Relaxed structures: Lu3NiGa2Ge3

In Lu3NiGa2Ge3, a fraction x of the Ge atoms was replaced by In. Every composition used one cell of 9 atoms with 3 of these sites, and the atoms and the lattice relaxed.

Lu3NiGa2InGe2 (Amm2), relaxed in PBEsol (GPAW):
{"group": "Amm2", "cell": {"a": 4.049, "b": 12.054, "c": 6.87}, "sites": [["Ga", "4e", 0.5, 0.1699, 0.4965], ["Ge", "4e", 0.5, 0.1212, 0.1211], ["In", "2b", 0.5, 0, 0.7535], ["Lu", "2a", 0, 0, 0.3939], ["Lu", "4d", 0, 0.1999, 0.8039], ["Ni", "2a", 0, 0, 0.0095]]}

Lu3NiGa2In2Ge (Amm2), relaxed in PBEsol (GPAW):
{"group": "Amm2", "cell": {"a": 4.098, "b": 12.087, "c": 6.985}, "sites": [["Ga", "4e", 0.5, 0.1638, 0.4951], ["Ge", "2b", 0.5, 0, 0.243], ["In", "4e", 0.5, 0.1217, 0.8765], ["Lu", "2a", 0, 0, 0.5893], ["Lu", "4d", 0, 0.2011, 0.2015], ["Ni", "2a", 0, 0, 0.0217]]}
